Relaxed structures from a DFT study of these cases:
- SiH2I2 adsorbed on a full inhibitor layer of butanethiol (bound by BuSH → C4H9S* + ½ H2; 5.6 per nm²) on bare TiN(100)
- the reaction [C4H9S]* + SiH2I2 → I* + [C4H9S]SiH2I at a full inhibitor layer of butanethiol (bound by BuSH → C4H9S* + ½ H2; 5.6 per nm²) on bare TiN(100)
- SiH2I2 adsorbed on a full inhibitor layer of butanethiol (bound by BuSH → C4H9S* + ½ H2; 5.6 per nm²), less one molecule per cell, on bare TiN(100)
- the reaction SiH2I2 → SiH2I* + I* at a full inhibitor layer of butanethiol (bound by BuSH → C4H9S* + ½ H2; 5.6 per nm²), less one molecule per cell, on bare TiN(100)
- the reaction [C4H9S]* + SiH2I2 → I* + [C4H9S]SiH2I* at a full inhibitor layer of butanethiol (bound by BuSH → C4H9S* + ½ H2; 5.6 per nm²), less one molecule per cell, on bare TiN(100)

They can include metastable forms and reference structures, such as a clean host or a free molecule. Learned potentials proposed many of the starting structures, and made any amorphous part.

A slab (C40H92I2N80S10SiTi80), relaxed in r2SCAN+rVV10 with the first 80 atoms held:
305
Lattice="13.3585 0 0 0 13.3585 0 0 0 32.5" pbc="T T F"
N 0 0 6
N 6.679 0 6
Ti 4.676 0.668 6
Ti 11.355 0.668 6
N 2.672 1.336 6
N 9.351 1.336 6
Ti 0.668 2.004 6
Ti 7.347 2.004 6
N 5.343 2.672 6
N 12.023 2.672 6
Ti 3.34 3.34 6
Ti 10.019 3.34 6
N 1.336 4.008 6
N 8.015 4.008 6
Ti 6.011 4.676 6
Ti 12.691 4.676 6
N 4.008 5.343 6
N 10.687 5.343 6
Ti 2.004 6.011 6
Ti 8.683 6.011 6
N 0 6.679 6
N 6.679 6.679 6
Ti 4.676 7.347 6
Ti 11.355 7.347 6
N 2.672 8.015 6
N 9.351 8.015 6
Ti 0.668 8.683 6
Ti 7.347 8.683 6
N 5.343 9.351 6
N 12.023 9.351 6
Ti 3.34 10.019 6
Ti 10.019 10.019 6
N 1.336 10.687 6
N 8.015 10.687 6
Ti 6.011 11.355 6
Ti 12.691 11.355 6
N 4.008 12.023 6
N 10.687 12.023 6
Ti 2.004 12.691 6
Ti 8.683 12.691 6
Ti 0 0 8.112
Ti 6.679 0 8.112
N 4.676 0.668 8.112
N 11.355 0.668 8.112
Ti 2.672 1.336 8.112
Ti 9.351 1.336 8.112
N 0.668 2.004 8.112
N 7.347 2.004 8.112
Ti 5.343 2.672 8.112
Ti 12.023 2.672 8.112
N 3.34 3.34 8.112
N 10.019 3.34 8.112
Ti 1.336 4.008 8.112
Ti 8.015 4.008 8.112
N 6.011 4.676 8.112
N 12.691 4.676 8.112
Ti 4.008 5.343 8.112
Ti 10.687 5.343 8.112
N 2.004 6.011 8.112
N 8.683 6.011 8.112
Ti 0 6.679 8.112
Ti 6.679 6.679 8.112
N 4.676 7.347 8.112
N 11.355 7.347 8.112
Ti 2.672 8.015 8.112
Ti 9.351 8.015 8.112
N 0.668 8.683 8.112
N 7.347 8.683 8.112
Ti 5.343 9.351 8.112
Ti 12.023 9.351 8.112
N 3.34 10.019 8.112
N 10.019 10.019 8.112
Ti 1.336 10.687 8.112
Ti 8.015 10.687 8.112
N 6.011 11.355 8.112
N 12.691 11.355 8.112
Ti 4.008 12.023 8.112
Ti 10.687 12.023 8.112
N 2.004 12.691 8.112
N 8.683 12.691 8.112
Ti 4.662 0.661 10.236
Ti 11.367 0.674 10.224
Ti 0.655 1.997 10.236
Ti 7.36 2.009 10.224
Ti 3.352 3.345 10.224
Ti 10.006 3.332 10.236
Ti 5.998 4.668 10.236
Ti 12.703 4.681 10.224
Ti 1.991 6.004 10.236
Ti 8.696 6.017 10.223
Ti 11.341 7.34 10.236
Ti 4.687 7.353 10.223
Ti 0.68 8.689 10.225
Ti 7.333 8.676 10.235
Ti 3.326 10.012 10.236
Ti 10.031 10.025 10.224
Ti 12.677 11.348 10.236
Ti 6.023 11.361 10.223
Ti 2.016 12.696 10.224
Ti 8.67 12.684 10.236
N 6.673 0.009 10.266
N 2.665 1.344 10.266
N 9.355 1.326 10.269
N 5.348 2.661 10.269
N 12.017 2.68 10.266
N 1.34 3.997 10.269
N 8.009 4.016 10.265
N 10.691 5.333 10.268
N 4.002 5.352 10.266
N 6.683 6.669 10.268
N 13.353 6.688 10.266
N 2.676 8.005 10.269
N 9.345 8.024 10.266
N 12.027 9.341 10.268
N 5.337 9.36 10.265
N 1.33 10.695 10.266
N 8.019 10.677 10.268
N 4.011 12.013 10.268
N 10.681 12.031 10.266
N 0.004 13.348 10.269
N 4.608 0.636 12.293
N 11.414 0.698 12.258
N 0.601 1.972 12.294
N 7.407 2.034 12.257
N 9.952 3.308 12.294
N 3.399 3.369 12.257
N 5.945 4.643 12.293
N 12.75 4.706 12.256
N 1.938 5.98 12.295
N 8.743 6.042 12.254
N 11.286 7.315 12.291
N 4.735 7.377 12.256
N 0.728 8.712 12.26
N 7.278 8.651 12.291
N 3.272 9.987 12.293
N 10.078 10.049 12.258
N 12.623 11.323 12.293
N 6.07 11.385 12.256
N 2.063 12.721 12.257
N 8.615 12.659 12.293
Ti 6.671 0.023 12.374
Ti 9.366 1.313 12.37
Ti 2.664 1.359 12.374
Ti 5.359 2.649 12.371
Ti 12.015 2.694 12.374
Ti 1.351 3.985 12.371
Ti 8.008 4.03 12.373
Ti 10.702 5.32 12.369
Ti 4 5.365 12.374
Ti 6.694 6.656 12.369
Ti 13.35 6.703 12.374
Ti 2.687 7.991 12.37
Ti 9.342 8.039 12.372
Ti 12.038 9.329 12.371
Ti 5.335 9.374 12.373
Ti 1.328 10.709 12.374
Ti 8.029 10.665 12.37
Ti 4.022 12.001 12.37
Ti 10.678 12.045 12.374
Ti 0.015 13.335 12.371
S 10.273 0.075 14.515
S 6.265 1.414 14.512
S 2.261 2.753 14.514
S 11.617 4.084 14.514
S 7.614 5.419 14.508
S 3.608 6.752 14.516
S 12.927 8.093 14.513
S 8.922 9.436 14.509
S 4.931 10.77 14.511
S 0.925 12.101 14.514
H 10.73 7.293 15.125
H 4.083 0.605 15.161
H 0.081 1.943 15.173
H 9.441 3.268 15.172
H 5.44 4.602 15.182
H 1.437 5.915 15.158
H 6.741 8.616 15.151
H 2.752 9.958 15.166
H 12.104 11.286 15.167
H 8.091 12.62 15.162
C 5.038 0.747 15.678
C 1.039 2.084 15.686
C 10.399 3.41 15.685
C 6.404 4.742 15.685
C 2.383 6.085 15.684
C 11.677 7.434 15.659
C 7.694 8.764 15.671
C 3.709 10.1 15.68
C 13.06 11.431 15.683
C 9.046 12.764 15.68
H 1.395 1.095 15.982
H 10.757 2.421 15.98
H 6.765 3.752 15.972
H 2.752 5.109 16.009
H 12.022 6.445 15.967
H 8.054 7.777 15.97
H 4.067 9.111 15.977
H 0.059 10.443 15.983
H 9.402 11.776 15.98
H 5.393 13.116 15.977
H 1.805 7.979 16.505
H 11.057 9.298 16.523
H 8.459 1.274 16.557
H 4.456 2.615 16.558
H 0.457 3.95 16.57
H 9.813 5.274 16.571
H 5.794 6.587 16.598
H 7.087 10.624 16.553
H 3.119 11.964 16.565
H 12.474 13.299 16.56
C 8.88 0.318 16.885
C 4.877 1.659 16.885
C 0.882 2.995 16.894
C 10.24 4.319 16.894
C 6.264 5.646 16.9
C 2.187 7.02 16.866
C 11.497 8.353 16.857
C 7.522 9.673 16.878
C 3.549 11.011 16.888
C 12.896 12.344 16.888
H 9.869 0.536 17.307
H 5.867 1.875 17.303
H 1.874 3.213 17.309
H 11.231 4.539 17.308
H 7.264 5.897 17.272
H 3.16 7.219 17.332
H 12.482 8.594 17.27
H 8.51 9.904 17.294
H 4.54 11.234 17.301
H 0.527 12.561 17.308
H 0.27 6.23 17.442
H 9.645 7.498 17.542
H 7.008 12.851 17.549
H 3.006 0.834 17.554
H 12.369 2.18 17.574
H 8.376 3.486 17.568
H 5.667 8.816 17.554
H 1.689 10.17 17.564
H 11.025 11.516 17.553
H 4.46 4.756 17.672
C 1.237 6.447 17.911
C 3.999 1.045 17.969
C 0.009 2.379 17.982
C 9.369 3.701 17.981
C 5.47 4.995 18.027
C 10.635 7.732 17.95
C 6.657 9.046 17.966
C 2.681 10.389 17.977
C 12.016 11.731 17.971
C 7.999 13.064 17.968
H 11.071 6.772 18.248
H 4.415 0.075 18.26
H 0.42 1.403 18.262
H 9.79 2.733 18.272
H 5.935 4.036 18.28
H 1.625 5.482 18.258
H 7.092 8.084 18.257
H 3.107 9.423 18.267
H 12.434 10.762 18.267
H 8.415 12.095 18.264
H 0.614 8.333 18.794
H 11.447 0.23 18.946
H 7.434 1.565 18.942
H 10.05 9.589 18.918
H 6.07 10.895 18.948
H 3.437 2.9 18.96
H 12.843 4.236 18.986
H 8.805 5.557 18.96
H 2.104 12.239 18.964
H 4.822 6.777 19.1
C 1.036 7.374 19.101
C 7.857 0.591 19.199
C 3.864 1.924 19.206
C 13.252 3.251 19.225
C 9.232 4.584 19.214
C 10.488 8.622 19.177
C 6.508 9.926 19.2
C 2.541 11.268 19.212
C 11.874 12.616 19.202
C 5.388 5.858 19.277
H 6.383 6.146 19.625
H 1.985 7.587 19.599
H 11.459 8.817 19.639
H 8.829 0.77 19.667
H 4.837 2.103 19.67
H 0.876 3.403 19.681
H 10.207 4.765 19.676
H 7.479 10.117 19.664
H 3.516 11.455 19.672
H 12.847 12.798 19.667
H 0.357 6.936 19.84
H 7.207 0.13 19.946
H 9.848 8.156 19.93
H 5.868 9.452 19.947
H 3.22 1.459 19.956
H 12.605 2.791 19.975
H 8.588 4.121 19.965
H 1.905 10.795 19.964
H 11.228 12.153 19.951
H 4.904 5.317 20.094
H 2.519 5.242 20.414
Si 2.414 5.429 21.872
H 1.009 5.488 22.32
I 3.503 7.53 22.468
I 3.492 3.523 22.941

A slab (C40H92I2N80S10SiTi80), relaxed in r2SCAN+rVV10 with the first 80 atoms held:
305
Lattice="13.3585 0 0 0 13.3585 0 0 0 32.5" pbc="T T F"
N 0 0 6
N 6.679 0 6
Ti 4.676 0.668 6
Ti 11.355 0.668 6
N 2.672 1.336 6
N 9.351 1.336 6
Ti 0.668 2.004 6
Ti 7.347 2.004 6
N 5.343 2.672 6
N 12.023 2.672 6
Ti 3.34 3.34 6
Ti 10.019 3.34 6
N 1.336 4.008 6
N 8.015 4.008 6
Ti 6.011 4.676 6
Ti 12.691 4.676 6
N 4.008 5.343 6
N 10.687 5.343 6
Ti 2.004 6.011 6
Ti 8.683 6.011 6
N 0 6.679 6
N 6.679 6.679 6
Ti 4.676 7.347 6
Ti 11.355 7.347 6
N 2.672 8.015 6
N 9.351 8.015 6
Ti 0.668 8.683 6
Ti 7.347 8.683 6
N 5.343 9.351 6
N 12.023 9.351 6
Ti 3.34 10.019 6
Ti 10.019 10.019 6
N 1.336 10.687 6
N 8.015 10.687 6
Ti 6.011 11.355 6
Ti 12.691 11.355 6
N 4.008 12.023 6
N 10.687 12.023 6
Ti 2.004 12.691 6
Ti 8.683 12.691 6
Ti 0 0 8.112
Ti 6.679 0 8.112
N 4.676 0.668 8.112
N 11.355 0.668 8.112
Ti 2.672 1.336 8.112
Ti 9.351 1.336 8.112
N 0.668 2.004 8.112
N 7.347 2.004 8.112
Ti 5.343 2.672 8.112
Ti 12.023 2.672 8.112
N 3.34 3.34 8.112
N 10.019 3.34 8.112
Ti 1.336 4.008 8.112
Ti 8.015 4.008 8.112
N 6.011 4.676 8.112
N 12.691 4.676 8.112
Ti 4.008 5.343 8.112
Ti 10.687 5.343 8.112
N 2.004 6.011 8.112
N 8.683 6.011 8.112
Ti 0 6.679 8.112
Ti 6.679 6.679 8.112
N 4.676 7.347 8.112
N 11.355 7.347 8.112
Ti 2.672 8.015 8.112
Ti 9.351 8.015 8.112
N 0.668 8.683 8.112
N 7.347 8.683 8.112
Ti 5.343 9.351 8.112
Ti 12.023 9.351 8.112
N 3.34 10.019 8.112
N 10.019 10.019 8.112
Ti 1.336 10.687 8.112
Ti 8.015 10.687 8.112
N 6.011 11.355 8.112
N 12.691 11.355 8.112
Ti 4.008 12.023 8.112
Ti 10.687 12.023 8.112
N 2.004 12.691 8.112
N 8.683 12.691 8.112
Ti 4.662 0.661 10.235
Ti 11.365 0.673 10.224
Ti 0.655 1.997 10.235
Ti 7.358 2.009 10.224
Ti 3.351 3.345 10.225
Ti 10.005 3.333 10.235
Ti 5.998 4.669 10.235
Ti 12.702 4.681 10.224
Ti 1.991 6.005 10.235
Ti 8.694 6.017 10.224
Ti 11.342 7.341 10.235
Ti 4.686 7.353 10.225
Ti 0.679 8.689 10.224
Ti 7.334 8.677 10.236
Ti 3.327 10.012 10.236
Ti 10.03 10.025 10.224
Ti 12.677 11.348 10.235
Ti 6.022 11.36 10.225
Ti 2.015 12.696 10.224
Ti 8.67 12.684 10.235
N 6.673 0.008 10.266
N 2.666 1.344 10.266
N 9.354 1.327 10.268
N 5.346 2.663 10.268
N 12.016 2.68 10.266
N 1.339 3.998 10.268
N 8.009 4.015 10.266
N 10.69 5.334 10.268
N 4.002 5.351 10.266
N 6.682 6.67 10.269
N 13.353 6.687 10.266
N 2.675 8.006 10.268
N 9.345 8.023 10.266
N 12.026 9.342 10.268
N 5.337 9.359 10.266
N 1.33 10.694 10.266
N 8.018 10.678 10.268
N 4.011 12.013 10.268
N 10.681 12.031 10.266
N 0.003 13.349 10.268
N 4.608 0.636 12.293
N 11.413 0.698 12.259
N 0.599 1.972 12.291
N 7.405 2.034 12.26
N 9.951 3.308 12.291
N 3.398 3.37 12.26
N 5.944 4.644 12.293
N 12.749 4.706 12.258
N 1.936 5.98 12.293
N 8.741 6.042 12.258
N 11.288 7.316 12.293
N 4.733 7.377 12.261
N 0.726 8.713 12.259
N 7.28 8.652 12.294
N 3.272 9.987 12.293
N 10.078 10.049 12.257
N 12.623 11.323 12.293
N 6.069 11.385 12.26
N 2.062 12.72 12.26
N 8.616 12.66 12.293
Ti 6.67 0.024 12.375
Ti 9.364 1.313 12.371
Ti 2.662 1.359 12.374
Ti 5.357 2.65 12.371
Ti 12.013 2.695 12.373
Ti 1.349 3.985 12.37
Ti 8.006 4.03 12.375
Ti 10.7 5.322 12.37
Ti 3.999 5.366 12.376
Ti 6.693 6.657 12.371
Ti 13.35 6.702 12.375
Ti 2.686 7.992 12.371
Ti 9.342 8.038 12.375
Ti 12.037 9.328 12.37
Ti 5.334 9.374 12.376
Ti 1.327 10.709 12.375
Ti 8.029 10.665 12.371
Ti 4.021 12 12.371
Ti 10.677 12.046 12.375
Ti 0.013 13.335 12.37
S 10.27 0.085 14.518
S 6.259 1.42 14.517
S 2.245 2.75 14.513
S 11.603 4.093 14.51
S 7.606 5.422 14.515
S 3.593 6.753 14.521
S 12.949 8.093 14.517
S 8.944 9.436 14.515
S 4.927 10.764 14.519
S 0.92 12.099 14.517
H 0.055 1.942 15.138
H 4.074 0.609 15.153
H 9.418 3.292 15.164
H 5.429 4.612 15.183
H 1.414 5.938 15.177
H 10.772 7.28 15.177
H 6.765 8.63 15.176
H 2.746 9.949 15.169
H 12.098 11.285 15.166
H 8.087 12.639 15.172
C 5.025 0.755 15.678
C 1.006 2.081 15.665
C 10.376 3.428 15.678
C 6.388 4.755 15.692
C 2.371 6.078 15.691
C 11.73 7.423 15.69
C 7.722 8.773 15.689
C 3.702 10.092 15.686
C 13.053 11.429 15.683
C 9.043 12.783 15.689
H 1.356 1.091 15.965
H 10.728 2.438 15.975
H 6.746 3.768 15.994
H 2.729 5.088 15.983
H 12.088 6.435 15.987
H 8.078 7.785 15.991
H 4.059 9.104 15.985
H 0.052 10.441 15.983
H 9.397 11.795 15.994
H 5.38 13.127 15.985
H 4.44 2.632 16.543
H 0.416 3.949 16.542
H 8.466 1.301 16.555
H 9.794 5.296 16.56
H 5.826 6.636 16.554
H 1.781 7.939 16.584
H 11.152 9.294 16.569
H 7.148 10.649 16.56
H 3.116 11.96 16.564
H 12.468 13.298 16.559
C 8.879 0.345 16.89
C 4.847 1.672 16.879
C 0.832 2.992 16.871
C 10.223 4.343 16.884
C 6.236 5.678 16.891
C 2.212 6.984 16.903
C 11.57 8.336 16.896
C 7.563 9.691 16.891
C 3.538 11.005 16.892
C 12.888 12.343 16.888
H 9.867 0.556 17.315
H 5.828 1.88 17.322
H 1.816 3.205 17.303
H 11.217 4.565 17.291
H 7.228 5.888 17.31
H 3.203 7.206 17.316
H 12.561 8.549 17.317
H 8.553 9.903 17.314
H 4.527 11.223 17.314
H 0.519 12.56 17.31
H 2.953 0.857 17.492
H 12.31 2.166 17.513
H 5.684 8.88 17.547
H 6.997 12.892 17.544
H 8.363 3.514 17.579
H 4.355 4.88 17.563
H 0.351 6.143 17.579
H 9.695 7.517 17.559
H 1.665 10.179 17.555
H 11.015 11.519 17.55
C 3.934 1.063 17.937
C 13.297 2.375 17.942
C 9.362 3.727 17.979
C 5.346 5.093 17.982
C 1.345 6.357 17.99
C 10.688 7.724 17.977
C 6.675 9.084 17.97
C 2.657 10.391 17.974
C 12.006 11.73 17.97
C 7.986 13.101 17.969
H 4.337 0.092 18.244
H 0.351 1.404 18.236
H 9.785 2.758 18.265
H 5.752 4.127 18.304
H 1.77 5.388 18.275
H 11.1 6.752 18.269
H 7.083 8.111 18.264
H 3.072 9.421 18.268
H 12.421 10.76 18.265
H 8.395 12.131 18.273
H 11.438 0.229 18.948
H 7.42 1.609 18.934
H 3.374 2.934 18.9
H 12.736 4.232 18.924
H 4.806 6.987 18.898
H 8.794 5.576 18.976
H 0.784 8.208 18.985
H 10.128 9.58 18.962
H 6.119 10.944 18.95
H 2.092 12.249 18.951
C 7.839 0.634 19.196
C 3.767 1.949 19.165
C 13.152 3.253 19.177
C 9.243 4.608 19.215
C 5.209 6.013 19.187
C 1.212 7.232 19.23
C 10.552 8.604 19.213
C 6.536 9.965 19.204
C 2.517 11.275 19.206
C 11.865 12.614 19.202
H 8.808 0.812 19.671
H 4.727 2.105 19.666
H 0.763 3.42 19.651
H 10.225 4.8 19.657
H 6.179 6.185 19.662
H 2.187 7.406 19.693
H 11.526 8.779 19.678
H 7.508 10.136 19.676
H 3.49 11.453 19.672
H 12.837 12.794 19.668
H 7.182 0.179 19.941
H 3.078 1.5 19.886
H 12.494 2.791 19.918
H 4.544 5.584 19.94
H 5.881 9.505 19.947
H 11.217 12.15 19.95
H 8.621 4.132 19.976
H 0.566 6.762 19.977
H 9.904 8.14 19.96
H 1.868 10.812 19.954
I 6.425 3.474 22.125
I 2.513 4.533 22.158
H 3.825 1.608 22.507
Si 4.194 2.961 22.966
H 4.228 3.047 24.44

A slab (C40H92I2N80S10SiTi80), relaxed in r2SCAN+rVV10 with the first 80 atoms held:
305
Lattice="13.3585 0 0 0 13.3585 0 0 0 32.5" pbc="T T F"
N 0 0 6
N 6.679 0 6
Ti 4.676 0.668 6
Ti 11.355 0.668 6
N 2.672 1.336 6
N 9.351 1.336 6
Ti 0.668 2.004 6
Ti 7.347 2.004 6
N 5.343 2.672 6
N 12.023 2.672 6
Ti 3.34 3.34 6
Ti 10.019 3.34 6
N 1.336 4.008 6
N 8.015 4.008 6
Ti 6.011 4.676 6
Ti 12.691 4.676 6
N 4.008 5.343 6
N 10.687 5.343 6
Ti 2.004 6.011 6
Ti 8.683 6.011 6
N 0 6.679 6
N 6.679 6.679 6
Ti 4.676 7.347 6
Ti 11.355 7.347 6
N 2.672 8.015 6
N 9.351 8.015 6
Ti 0.668 8.683 6
Ti 7.347 8.683 6
N 5.343 9.351 6
N 12.023 9.351 6
Ti 3.34 10.019 6
Ti 10.019 10.019 6
N 1.336 10.687 6
N 8.015 10.687 6
Ti 6.011 11.355 6
Ti 12.691 11.355 6
N 4.008 12.023 6
N 10.687 12.023 6
Ti 2.004 12.691 6
Ti 8.683 12.691 6
Ti 0 0 8.112
Ti 6.679 0 8.112
N 4.676 0.668 8.112
N 11.355 0.668 8.112
Ti 2.672 1.336 8.112
Ti 9.351 1.336 8.112
N 0.668 2.004 8.112
N 7.347 2.004 8.112
Ti 5.343 2.672 8.112
Ti 12.023 2.672 8.112
N 3.34 3.34 8.112
N 10.019 3.34 8.112
Ti 1.336 4.008 8.112
Ti 8.015 4.008 8.112
N 6.011 4.676 8.112
N 12.691 4.676 8.112
Ti 4.008 5.343 8.112
Ti 10.687 5.343 8.112
N 2.004 6.011 8.112
N 8.683 6.011 8.112
Ti 0 6.679 8.112
Ti 6.679 6.679 8.112
N 4.676 7.347 8.112
N 11.355 7.347 8.112
Ti 2.672 8.015 8.112
Ti 9.351 8.015 8.112
N 0.668 8.683 8.112
N 7.347 8.683 8.112
Ti 5.343 9.351 8.112
Ti 12.023 9.351 8.112
N 3.34 10.019 8.112
N 10.019 10.019 8.112
Ti 1.336 10.687 8.112
Ti 8.015 10.687 8.112
N 6.011 11.355 8.112
N 12.691 11.355 8.112
Ti 4.008 12.023 8.112
Ti 10.687 12.023 8.112
N 2.004 12.691 8.112
N 8.683 12.691 8.112
N 6.682 0.001 10.245
Ti 4.691 0.695 10.239
Ti 11.381 0.678 10.233
Ti 7.326 2.007 10.236
N 5.351 2.657 10.201
Ti 3.38 3.333 10.239
N 1.342 4 10.241
Ti 5.992 4.613 10.226
N 4.006 5.343 10.247
Ti 1.995 5.984 10.226
Ti 8.688 5.999 10.234
N 13.349 6.677 10.242
Ti 4.667 7.343 10.194
Ti 11.338 7.358 10.225
N 2.655 8.012 10.247
Ti 0.631 8.694 10.222
Ti 7.335 8.689 10.217
N 5.328 9.359 10.244
Ti 3.318 10.03 10.222
Ti 10.051 10.02 10.233
Ti 6.017 11.365 10.218
Ti 12.684 11.351 10.23
Ti 2.027 12.709 10.223
Ti 8.68 12.688 10.233
N 2.688 1.344 10.263
N 9.355 1.326 10.289
Ti 0.686 2.012 10.257
N 12.029 2.676 10.268
Ti 10.012 3.324 10.269
N 8.013 4 10.26
Ti 12.674 4.671 10.311
N 10.681 5.339 10.257
N 6.67 6.663 10.256
N 9.333 8.02 10.276
N 12.019 9.353 10.254
N 1.327 10.698 10.273
N 8.022 10.678 10.261
N 4.017 12.024 10.273
N 10.686 12.031 10.261
N 0.019 13.356 10.282
N 5.965 4.621 12.247
N 4.665 7.387 12.221
N 7.237 8.639 12.247
N 2.093 12.725 12.232
N 4.691 0.663 12.308
N 11.422 0.677 12.268
N 0.709 1.99 12.347
N 7.346 2.006 12.286
N 3.421 3.367 12.293
Ti 1.383 4.005 12.293
Ti 10.588 5.359 12.34
N 1.99 6.013 12.277
N 8.637 6.028 12.319
Ti 6.66 6.681 12.26
Ti 13.357 6.735 12.287
N 11.321 7.363 12.259
Ti 2.673 7.998 12.252
N 0.674 8.688 12.335
Ti 5.317 9.358 12.345
N 3.254 9.992 12.264
N 10.072 10.049 12.277
Ti 8.012 10.666 12.349
N 12.647 11.344 12.282
N 6.064 11.374 12.257
N 8.636 12.647 12.28
Ti 6.67 0.003 12.367
Ti 9.383 1.283 12.382
Ti 2.76 1.368 12.424
Ti 11.994 2.626 12.362
N 9.995 3.317 12.411
Ti 7.983 3.964 12.386
Ti 4.028 5.334 12.411
Ti 9.33 8.04 12.393
Ti 1.304 10.695 12.391
Ti 4.012 11.959 12.372
Ti 10.707 12.048 12.388
Ti 0.074 13.355 12.39
N 12.692 4.677 12.523
Ti 12.01 9.347 12.539
Ti 5.436 2.616 13.062
H 1.243 4.375 14.188
H 0.016 6.369 14.193
Si 13.15 4.859 14.417
S 8.758 9.402 14.441
S 4.899 10.602 14.485
S 1.122 12.21 14.517
S 10.425 13.289 14.547
S 6.919 4.198 14.602
S 4.283 6.355 14.601
S 6.68 0.918 14.65
S 3.269 2.301 14.678
S 12.57 8.872 14.812
S 12.534 2.774 14.924
I 10.473 5.892 15.073
H 6.582 8.529 15.104
H 2.689 9.809 15.085
H 8.38 12.367 15.417
C 7.568 8.612 15.571
C 3.669 9.822 15.577
H 12.394 11.763 15.594
H 3.979 8.785 15.723
H 4.834 13.125 15.674
H 7.938 7.599 15.761
C 9.396 12.474 15.801
H 10.466 8.726 15.949
H 9.79 11.465 15.934
C 0.079 11.677 15.904
C 5.846 0.012 15.992
H 1.736 1.103 15.958
H 10.528 2.181 16.031
H 8.706 3.394 16.017
H 3.078 4.814 15.985
H 4.819 4.597 16.125
C 4.022 5.344 16.085
H 0.296 10.62 16.057
H 6.372 12.418 16.085
C 2.746 1.43 16.205
C 7.665 3.671 16.18
C 11.434 9.141 16.219
C 11.36 2.821 16.323
H 11.304 10.218 16.343
H 3.334 0.532 16.387
H 11.003 3.844 16.401
H 7.126 2.778 16.486
H 7.085 10.4 16.653
H 3.232 11.582 16.721
I 0.506 5.503 16.864
C 7.517 9.416 16.864
C 3.609 10.569 16.9
H 0.076 0.15 17.001
H 8.924 0.839 17.002
H 2.121 3.239 17.147
H 6.596 5.307 17.104
H 8.335 5.498 17.115
C 9.438 13.235 17.116
H 5.361 1.733 17.181
C 7.534 4.762 17.242
H 3.185 6.945 17.208
H 8.541 9.594 17.206
C 0.321 12.461 17.178
C 5.874 0.775 17.305
C 4.02 6.245 17.305
H 4.935 6.844 17.313
H 12.019 7.428 17.348
H 4.626 10.683 17.291
H 10.479 0.113 17.355
C 2.711 2.358 17.41
H 1.383 12.433 17.441
C 11.929 8.504 17.5
H 6.909 1.012 17.569
H 12.15 1.296 17.597
C 11.989 2.372 17.63
H 1.714 9.814 17.591
H 3.713 2.724 17.654
H 12.965 2.846 17.748
H 5.676 8.693 17.71
H 12.938 8.853 17.747
C 2.75 9.865 17.943
C 6.736 8.731 17.978
H 3.085 8.829 18.041
H 11.795 11.889 18.04
H 7.069 7.69 18.061
H 7.788 12.222 18.052
H 4.216 13.093 18.2
H 9.336 11.468 18.325
C 12.851 11.9 18.333
C 8.837 12.441 18.267
H 1.093 1.327 18.357
H 10.677 4.804 18.367
H 10.01 8.301 18.442
C 5.243 0.001 18.457
H 13.128 10.852 18.485
C 2.075 1.706 18.637
H 3.002 4.863 18.587
C 3.889 5.497 18.624
H 5.767 12.407 18.587
H 10.097 2.33 18.651
C 7.577 4.19 18.656
C 10.984 8.752 18.671
C 11.108 2.71 18.833
H 6.717 3.525 18.799
H 8.466 3.563 18.768
H 4.745 4.823 18.753
H 10.805 9.826 18.794
H 2.653 0.832 18.95
C 11.061 4.191 19.188
H 2.531 11.595 19.24
C 6.904 9.426 19.322
C 2.82 10.543 19.304
H 6.549 10.459 19.281
H 12.06 4.562 19.423
H 1.292 3.518 19.532
H 12.68 0.331 19.563
H 8.496 0.784 19.571
H 4.77 1.75 19.645
H 8.439 5.939 19.603
H 7.956 9.453 19.619
C 13.005 12.651 19.65
C 8.96 13.154 19.605
H 11.479 2.155 19.701
C 7.577 5.277 19.722
H 6.676 5.891 19.655
H 2.863 7.038 19.743
H 3.839 10.508 19.701
C 5.268 0.785 19.761
C 1.911 2.66 19.812
C 3.78 6.446 19.81
H 4.62 7.148 19.837
H 11.707 7.094 19.863
H 10.01 13.298 19.874
C 11.526 8.166 19.968
H 2.162 10.061 20.03
H 0.686 12.661 19.983
H 6.292 0.979 20.085
H 10.421 4.363 20.055
H 6.346 8.915 20.11
H 2.872 3.049 20.158
H 12.477 8.636 20.237
H 12.408 12.182 20.436
H 8.481 12.587 20.407
H 4.761 0.244 20.563
H 1.431 2.16 20.656
H 7.617 4.854 20.728
H 3.762 5.909 20.76
H 10.834 8.312 20.8
